Relaxed structures: In0.0625Ga0.9375N/Al0.375Ga0.625N on GaN(0001)

Each layer is strained to the substrate's lattice, and an alloy is one quasirandom cell.

A superlattice of the two layers (Al8Ga38In2N48), relaxed in r2SCAN:
96
Lattice="6.364 0 0 -3.182 5.5114 0 0 0 30.9646" pbc="T T T"
N 1.682 0.867 0.626
N 4.682 0.867 0.628
N 0 3.779 0.56
N 3.182 3.673 0.695
Ga 3.182 1.826 1.323
Ga -1.573 4.593 1.305
Ga 1.573 4.593 1.305
In 0 1.849 1.351
N 3.182 1.83 3.291
N -1.583 4.592 3.28
N 1.583 4.592 3.28
N 0 1.837 3.462
Ga 3.182 3.674 3.919
Ga 1.607 0.906 3.976
Ga 4.757 0.906 3.976
Ga 0 3.692 3.982
N 1.599 0.913 5.925
N 4.766 0.912 5.925
N 0 3.683 5.929
N 3.182 3.675 5.88
Ga 0 1.836 6.547
Ga 3.182 1.846 6.547
Ga -1.599 4.588 6.551
Ga 1.6 4.588 6.551
N 0 1.837 8.515
N 3.182 1.85 8.492
N -1.602 4.587 8.494
N 1.603 4.587 8.494
Ga 1.606 0.911 9.123
Ga 4.758 0.911 9.123
Ga 0 3.691 9.123
Ga 3.182 3.674 9.159
N 1.687 0.864 11.056
N 4.678 0.864 11.056
N 3.182 3.674 11.128
N 0 3.784 11.056
In 0.001 1.837 11.782
Ga 3.182 1.826 11.76
Ga -1.581 4.599 11.756
Ga 1.582 4.599 11.757
N 3.182 1.831 13.731
N -1.586 4.597 13.727
N 1.586 4.596 13.727
N 0.001 1.837 13.891
Ga 1.604 0.91 14.419
Ga 4.761 0.91 14.417
Ga 0 3.691 14.413
Ga 3.183 3.676 14.36
N 3.182 3.678 16.317
N 1.562 0.932 16.371
N 4.801 0.932 16.367
N -0.001 3.644 16.36
Al -0.002 1.842 16.955
Ga 3.183 1.842 16.963
Ga -1.59 4.588 16.978
Ga 1.589 4.59 16.973
N 3.184 1.844 18.901
N -0.004 1.883 18.858
N -1.559 4.57 18.928
N 1.556 4.572 18.918
Ga 1.583 0.925 19.505
Ga 4.779 0.921 19.515
Al 0.002 3.669 19.519
Ga 3.177 3.678 19.535
N 1.591 0.922 21.444
N 0.037 3.692 21.418
N 4.773 0.88 21.464
N 3.146 3.693 21.481
Ga -0.001 1.841 22.068
Ga 3.183 1.834 22.086
Ga -1.585 4.592 22.066
Al 1.585 4.593 22.065
N 0 1.798 24.01
N 3.182 1.833 24.044
N -1.62 4.615 24.015
N 1.62 4.615 23.96
Al 1.587 0.92 24.599
Al 4.777 0.914 24.589
Ga 0.005 3.673 24.596
Al 3.176 3.679 24.57
N 3.178 3.68 26.449
N 1.551 0.939 26.488
N 4.813 0.936 26.481
N 0.002 3.633 26.535
Al -0.001 1.832 27.126
Ga 3.183 1.842 27.091
Ga -1.6 4.593 27.112
Ga 1.598 4.594 27.119
N 3.182 1.847 29.032
N -0.001 1.874 29.032
N -1.567 4.569 29.058
N 1.566 4.57 29.062
Al -0.001 3.683 29.645
Ga 1.601 0.913 29.658
Ga 4.763 0.913 29.661
Ga 3.182 3.674 29.694

A superlattice of the two layers (Al8Ga39InN48), relaxed in r2SCAN:
96
Lattice="6.364 0 0 -3.182 5.5114 0 0 0 30.9646" pbc="T T T"
N 1.584 4.592 0.637
N -0.002 1.841 0.7
N 3.18 1.836 0.705
N -1.588 4.593 0.697
Ga 1.587 0.919 1.334
Ga 4.773 0.91 1.323
Ga 0.005 3.678 1.33
Ga 3.173 3.68 1.315
N 1.587 0.919 3.288
N 4.773 0.916 3.282
N 0.001 3.674 3.286
N 3.177 3.677 3.267
Ga -0.003 1.837 3.928
Ga 3.181 1.842 3.91
Ga -1.597 4.589 3.913
Ga 1.594 4.59 3.919
N -0.002 1.836 5.896
N 3.181 1.846 5.863
N -1.6 4.587 5.865
N 1.598 4.588 5.868
Ga 1.605 0.909 6.501
Ga 4.756 0.91 6.503
Ga -0.002 3.691 6.503
Ga 3.181 3.673 6.53
N 1.684 0.864 8.44
N 4.678 0.864 8.442
N -0.001 3.781 8.442
N 3.181 3.672 8.506
Ga 3.181 1.826 9.144
Ga -1.584 4.597 9.142
Ga 1.582 4.596 9.141
In 0 1.835 9.177
N 3.181 1.832 11.124
N -1.589 4.594 11.119
N 1.588 4.593 11.119
N 0 1.835 11.295
Ga 1.606 0.906 11.818
Ga 4.757 0.906 11.815
Ga -0.001 3.693 11.809
Ga 3.182 3.674 11.768
N 3.182 3.677 13.738
N 1.598 0.911 13.773
N 4.766 0.911 13.768
N 0 3.685 13.758
Ga -0.001 1.842 14.385
Ga 3.184 1.842 14.394
Ga -1.591 4.586 14.406
Ga 1.591 4.588 14.402
N 3.185 1.842 16.34
N -0.002 1.88 16.352
N -1.557 4.567 16.365
N 1.558 4.57 16.356
Ga 1.59 0.919 16.958
Ga 4.775 0.915 16.971
Al 0.004 3.674 16.972
Ga 3.179 3.676 16.983
N 1.595 0.92 18.902
N 4.772 0.878 18.924
N 0.038 3.695 18.876
N 3.148 3.692 18.935
Ga 0.001 1.841 19.524
Ga 3.185 1.835 19.549
Ga -1.584 4.592 19.528
Al 1.588 4.592 19.528
N 1.624 4.614 21.426
N 0.002 1.798 21.473
N 3.183 1.835 21.512
N -1.62 4.615 21.481
Al 3.178 3.679 22.046
Al 1.589 0.92 22.067
Al 4.779 0.914 22.056
Ga 0.007 3.674 22.06
N 3.18 3.681 23.932
N 1.553 0.939 23.96
N 4.813 0.936 23.951
N 0.003 3.636 24.002
Al -0.001 1.835 24.591
Ga 3.185 1.839 24.573
Ga -1.593 4.594 24.596
Ga 1.594 4.597 24.597
N 3.185 1.84 26.523
N -0.002 1.878 26.493
N 1.558 4.575 26.545
N -1.558 4.572 26.551
Ga 1.585 0.923 27.143
Al 0.003 3.669 27.144
Ga 4.78 0.921 27.152
Ga 3.18 3.678 27.162
N 0.037 3.692 29.048
N 1.588 0.922 29.089
N 4.777 0.881 29.108
N 3.148 3.695 29.114
Ga -0.001 1.847 29.714
Ga 3.183 1.838 29.721
Ga -1.583 4.589 29.709
Al 1.584 4.591 29.702
